Relaxed structures: P-4m2 HgCdTe2(100) [zincblende (110)] on P-421m BaS3(001)

3 cells of HgCdTe2(100) on 2 of BaS3(001), with [001] along [100]; the film is strained by +4.8% and −0.6% in the plane and −2.3% along its normal. The learned potential PET-MAD placed the film on the substrate, for up to three pairs of terminations. DFT then relaxed up to 6 Å on each side of the interface, with the rest of the substrate held and the rest of the film rigid, and the same atoms of each slab alone.

The interface (20 Ba, 15 Cd, 15 Hg, 60 S and 30 Te atoms), relaxed in r2SCAN+rVV10:
140
Lattice="6.8689 0 0 0 13.7377 0 0 0 56" pbc="T T F"
S 5.651 2.229 6.662
S 1.2 4.654 6.675
S 5.651 9.098 6.662
S 1.2 11.523 6.675
S 6.857 3.437 7.839
S 6.857 10.306 7.839
Ba 6.864 0.014 8.529
Ba 3.431 3.442 8.527
Ba 6.864 6.883 8.529
Ba 3.431 10.311 8.527
S 3.437 0.001 9.398
S 3.437 6.87 9.398
S 2.197 1.24 10.501
S 4.675 5.627 10.497
S 2.197 8.108 10.501
S 4.675 12.496 10.497
S 5.623 2.189 10.763
S 1.236 4.675 10.759
S 5.623 9.058 10.763
S 1.236 11.544 10.759
S 6.867 3.432 11.878
S 6.867 10.301 11.878
Ba 0 0 12.738
Ba 3.434 3.434 12.738
Ba 0 6.869 12.738
Ba 3.434 10.303 12.738
S 3.434 0 13.602
S 3.434 6.869 13.602
S 2.204 1.231 14.725
S 4.665 5.638 14.725
S 2.204 8.1 14.725
S 4.665 12.507 14.725
S 5.638 2.204 14.915
S 1.231 4.665 14.915
S 5.638 9.072 14.915
S 1.231 11.534 14.915
S 0 3.434 16.038
S 0 10.303 16.038
Ba 0 0 16.902
Ba 3.434 3.434 16.902
Ba 0 6.869 16.902
Ba 3.434 10.303 16.902
S 3.434 0 17.766
S 3.434 6.869 17.766
S 2.204 1.231 18.889
S 4.665 5.638 18.889
S 2.204 8.1 18.889
S 4.665 12.507 18.889
S 5.638 2.204 19.079
S 1.231 4.665 19.079
S 5.638 9.072 19.079
S 1.231 11.534 19.079
S 0 3.434 20.202
S 0 10.303 20.202
Ba 0 0 21.066
Ba 3.434 3.434 21.066
Ba 0 6.869 21.066
Ba 3.434 10.303 21.066
S 3.429 6.887 21.86
S 3.439 13.715 21.944
S 4.688 5.656 22.967
S 2.182 8.104 22.992
S 2.211 1.225 23.066
S 4.687 12.484 23.066
S 5.622 2.167 23.338
S 1.191 4.698 23.256
S 5.679 9.044 23.297
S 1.247 11.543 23.361
S 6.858 3.457 24.405
S 0.01 10.287 24.452
Ba 3.469 3.632 25.162
Ba 3.455 10.123 25.227
Ba 0.058 0.013 25.346
Ba 6.82 6.857 25.361
S 3.451 6.842 25.855
S 3.214 13.464 26.192
S 2.317 1.459 26.941
S 4.634 5.646 27.098
S 2.232 8.012 27.094
S 3.287 12.019 27.674
Te 6.305 8.963 28.615
Te 0.048 4.202 28.672
Te 6.356 13.509 28.863
Cd 1.1 11.216 29.028
Cd 1.188 6.743 29.198
Cd 1.332 1.753 29.429
Hg 5.098 4.307 30.853
Te 3.216 6.497 31.117
Hg 4.893 8.791 31.055
Te 3.066 11.009 31.099
Hg 4.727 13.257 31.163
Te 3.348 2.008 31.266
Cd 1.41 1.946 33.343
Te 6.589 4.236 33.343
Cd 1.41 6.526 33.343
Te 6.589 8.816 33.343
Cd 1.41 11.105 33.343
Te 6.589 13.395 33.343
Te 3.137 1.915 35.592
Hg 4.843 4.2 35.595
Te 3.137 6.495 35.592
Hg 4.843 8.779 35.595
Te 3.137 11.074 35.592
Hg 4.843 13.358 35.595
Cd 1.41 1.946 37.844
Te 6.589 4.236 37.844
Cd 1.41 6.526 37.844
Te 6.589 8.816 37.844
Cd 1.41 11.105 37.844
Te 6.589 13.395 37.844
Te 3.137 1.915 40.093
Hg 4.843 4.2 40.096
Te 3.137 6.495 40.093
Hg 4.843 8.779 40.096
Te 3.137 11.074 40.093
Hg 4.843 13.358 40.096
Cd 1.41 1.946 42.346
Te 6.589 4.236 42.345
Cd 1.41 6.526 42.346
Te 6.589 8.816 42.345
Cd 1.41 11.105 42.346
Te 6.589 13.395 42.345
Te 3.137 1.915 44.595
Hg 4.843 4.2 44.597
Te 3.137 6.495 44.595
Hg 4.843 8.779 44.597
Te 3.137 11.074 44.595
Hg 4.843 13.358 44.597
Te 6.644 4.195 46.832
Te 6.644 8.774 46.832
Te 6.644 13.353 46.832
Cd 1.476 1.904 46.92
Cd 1.476 6.483 46.92
Cd 1.476 11.063 46.92
Hg 4.404 4.187 48.478
Hg 4.404 8.766 48.478
Hg 4.404 13.346 48.478
Te 3.051 1.901 49.27
Te 3.051 6.48 49.27
Te 3.051 11.06 49.27

The strained slab of P-4m2 HgCdTe2(100) [zincblende (110)] alone (15 Cd, 15 Hg and 30 Te atoms), relaxed in r2SCAN+rVV10:
60
Lattice="6.8689 0 0 0 13.7377 0 0 0 34.56" pbc="T T F"
Te 6.489 4.235 6.971
Te 6.489 8.815 6.971
Te 6.49 13.394 6.972
Cd 0.977 1.947 7.788
Cd 0.977 6.526 7.788
Cd 0.977 11.105 7.788
Hg 4.933 4.231 9.3
Hg 4.933 8.811 9.3
Hg 4.933 13.391 9.301
Te 3.2 1.939 9.458
Te 3.2 6.518 9.458
Te 3.201 11.098 9.458
Cd 1.407 1.922 11.663
Te 6.587 4.212 11.662
Cd 1.407 6.501 11.663
Te 6.587 8.791 11.662
Cd 1.407 11.081 11.663
Te 6.587 13.371 11.662
Te 3.135 1.891 13.912
Hg 4.84 4.176 13.914
Te 3.135 6.471 13.912
Hg 4.84 8.755 13.914
Te 3.135 11.05 13.912
Hg 4.84 13.334 13.914
Cd 1.407 1.922 16.164
Te 6.587 4.212 16.163
Cd 1.407 6.501 16.164
Te 6.587 8.791 16.163
Cd 1.407 11.081 16.164
Te 6.587 13.371 16.163
Te 3.135 1.891 18.413
Hg 4.84 4.176 18.415
Te 3.135 6.471 18.413
Hg 4.84 8.755 18.415
Te 3.135 11.05 18.413
Hg 4.84 13.334 18.415
Cd 1.407 1.922 20.665
Te 6.587 4.212 20.664
Cd 1.407 6.501 20.665
Te 6.587 8.791 20.664
Cd 1.407 11.081 20.665
Te 6.587 13.371 20.664
Te 3.135 1.891 22.914
Hg 4.84 4.176 22.916
Te 3.135 6.471 22.914
Hg 4.84 8.755 22.916
Te 3.135 11.05 22.914
Hg 4.84 13.334 22.916
Cd 1.473 1.88 25.239
Te 6.642 4.17 25.151
Cd 1.473 6.459 25.239
Te 6.642 8.75 25.151
Cd 1.473 11.039 25.239
Te 6.642 13.329 25.151
Hg 4.402 4.163 26.797
Hg 4.402 8.742 26.797
Hg 4.402 13.322 26.797
Te 3.049 1.877 27.589
Te 3.049 6.456 27.589
Te 3.049 11.035 27.589

The interface (20 Ba, 15 Cd, 15 Hg, 60 S and 30 Te atoms), relaxed in r2SCAN+rVV10:
140
Lattice="6.8689 0 0 0 13.7377 0 0 0 56" pbc="T T F"
S 5.651 2.229 6.605
S 1.2 4.654 6.618
S 5.651 9.098 6.605
S 1.2 11.523 6.618
S 6.857 3.437 7.782
S 6.857 10.306 7.782
Ba 6.864 0.014 8.472
Ba 3.431 3.442 8.47
Ba 6.864 6.883 8.472
Ba 3.431 10.311 8.47
S 3.437 0.001 9.341
S 3.437 6.87 9.341
S 2.197 1.24 10.444
S 4.675 5.627 10.44
S 2.197 8.108 10.444
S 4.675 12.496 10.44
S 5.623 2.189 10.706
S 1.236 4.675 10.703
S 5.623 9.058 10.706
S 1.236 11.544 10.703
S 6.867 3.432 11.821
S 6.867 10.301 11.821
Ba 0 0 12.681
Ba 3.434 3.434 12.681
Ba 0 6.869 12.681
Ba 3.434 10.303 12.681
S 3.434 0 13.545
S 3.434 6.869 13.545
S 2.204 1.231 14.668
S 4.665 5.638 14.668
S 2.204 8.1 14.668
S 4.665 12.507 14.668
S 5.638 2.204 14.859
S 1.231 4.665 14.859
S 5.638 9.072 14.859
S 1.231 11.534 14.859
S 0 3.434 15.982
S 0 10.303 15.982
Ba 0 0 16.845
Ba 3.434 3.434 16.845
Ba 0 6.869 16.845
Ba 3.434 10.303 16.845
S 3.434 0 17.709
S 3.434 6.869 17.709
S 2.204 1.231 18.832
S 4.665 5.638 18.832
S 2.204 8.1 18.832
S 4.665 12.507 18.832
S 5.638 2.204 19.023
S 1.231 4.665 19.023
S 5.638 9.072 19.023
S 1.231 11.534 19.023
S 0 3.434 20.145
S 0 10.303 20.145
Ba 0 0 21.009
Ba 3.434 3.434 21.009
Ba 0 6.869 21.009
Ba 3.434 10.303 21.009
S 3.421 13.732 21.831
S 3.438 6.879 21.856
S 2.165 1.236 22.919
S 4.701 5.631 22.937
S 2.21 8.106 23.005
S 4.656 12.501 22.974
S 5.654 2.167 23.195
S 1.223 4.698 23.219
S 5.632 9.051 23.321
S 1.217 11.548 23.304
S -0.001 3.427 24.312
S 6.86 10.305 24.423
Ba 3.456 3.421 25.083
Ba 0.037 6.86 25.322
Ba 3.445 10.362 25.256
Ba 6.779 13.711 25.304
S 3.267 0.067 25.771
S 3.635 6.782 25.847
S 2.145 1.393 26.933
S 4.63 5.4 27.04
S 2.434 8.002 27.035
S 4.471 12.706 27.075
Te 6.454 2.82 28.743
Te 0.121 11.826 28.794
Te 6.462 7.559 28.916
Hg 1.214 0.586 29.39
Hg 0.906 5.158 29.449
Hg 1.369 9.455 29.732
Cd 5.175 12.099 30.933
Cd 4.936 2.851 31.125
Te 3.17 5.108 31.122
Te 3.325 0.53 31.207
Cd 4.858 7.361 31.21
Te 3.492 9.803 31.378
Hg 1.501 0.567 33.421
Te 6.664 2.851 33.419
Hg 1.501 5.146 33.421
Te 6.664 7.43 33.419
Hg 1.501 9.725 33.421
Te 6.664 12.009 33.419
Te 3.248 0.53 35.67
Cd 4.937 2.82 35.671
Te 3.248 5.109 35.67
Cd 4.937 7.399 35.671
Te 3.248 9.689 35.67
Cd 4.937 11.978 35.671
Hg 1.501 0.567 37.922
Te 6.664 2.851 37.92
Hg 1.501 5.146 37.922
Te 6.664 7.43 37.92
Hg 1.501 9.725 37.922
Te 6.664 12.009 37.92
Te 3.248 0.53 40.171
Cd 4.937 2.82 40.172
Te 3.248 5.109 40.171
Cd 4.937 7.399 40.172
Te 3.248 9.689 40.171
Cd 4.937 11.978 40.172
Hg 1.501 0.567 42.423
Te 6.664 2.851 42.421
Hg 1.501 5.146 42.423
Te 6.664 7.43 42.421
Hg 1.501 9.725 42.423
Te 6.664 12.009 42.421
Te 3.248 0.53 44.672
Cd 4.937 2.82 44.673
Te 3.248 5.109 44.672
Cd 4.937 7.399 44.673
Te 3.248 9.689 44.672
Cd 4.937 11.978 44.673
Te 6.731 2.837 46.879
Te 6.731 7.416 46.879
Te 6.731 11.995 46.879
Hg 1.596 0.551 47.036
Hg 1.596 5.13 47.036
Hg 1.596 9.709 47.036
Cd 4.507 2.842 48.549
Cd 4.507 7.421 48.549
Cd 4.507 12.001 48.549
Te 3.152 0.551 49.366
Te 3.152 5.131 49.366
Te 3.152 9.71 49.366

The strained slab of P-4m2 HgCdTe2(100) [zincblende (110)] alone (15 Cd, 15 Hg and 30 Te atoms), relaxed in r2SCAN+rVV10:
60
Lattice="6.8689 0 0 0 13.7377 0 0 0 34.56" pbc="T T F"
Te 6.573 2.846 6.984
Te 6.573 7.425 6.984
Te 6.572 12.005 6.984
Hg 1.028 0.557 7.796
Hg 1.028 5.137 7.796
Hg 1.027 9.716 7.797
Cd 4.983 2.84 9.305
Cd 4.983 7.419 9.305
Cd 4.982 11.998 9.305
Te 3.285 0.551 9.423
Te 3.286 5.13 9.423
Te 3.285 9.709 9.423
Hg 1.483 0.55 11.643
Te 6.646 2.835 11.64
Hg 1.483 5.13 11.643
Te 6.646 7.414 11.64
Hg 1.483 9.709 11.643
Te 6.646 11.993 11.64
Te 3.229 0.514 13.892
Cd 4.919 2.804 13.892
Te 3.229 5.093 13.892
Cd 4.919 7.383 13.892
Te 3.229 9.672 13.892
Cd 4.919 11.962 13.892
Hg 1.483 0.55 16.144
Te 6.646 2.835 16.142
Hg 1.483 5.13 16.144
Te 6.646 7.414 16.142
Hg 1.483 9.709 16.144
Te 6.646 11.993 16.142
Te 3.229 0.514 18.393
Cd 4.919 2.804 18.394
Te 3.229 5.093 18.393
Cd 4.919 7.383 18.394
Te 3.229 9.672 18.393
Cd 4.919 11.962 18.394
Hg 1.483 0.55 20.645
Te 6.646 2.835 20.643
Hg 1.483 5.13 20.645
Te 6.646 7.414 20.643
Hg 1.483 9.709 20.645
Te 6.646 11.993 20.643
Te 3.229 0.514 22.894
Cd 4.919 2.804 22.895
Te 3.229 5.093 22.894
Cd 4.919 7.383 22.895
Te 3.229 9.672 22.894
Cd 4.919 11.962 22.895
Te 6.712 2.821 25.101
Te 6.712 7.4 25.101
Te 6.712 11.979 25.101
Hg 1.578 0.535 25.258
Hg 1.578 5.114 25.258
Hg 1.578 9.693 25.258
Cd 4.489 2.826 26.771
Cd 4.489 7.405 26.771
Cd 4.489 11.984 26.771
Te 3.134 0.535 27.588
Te 3.134 5.115 27.588
Te 3.134 9.694 27.588
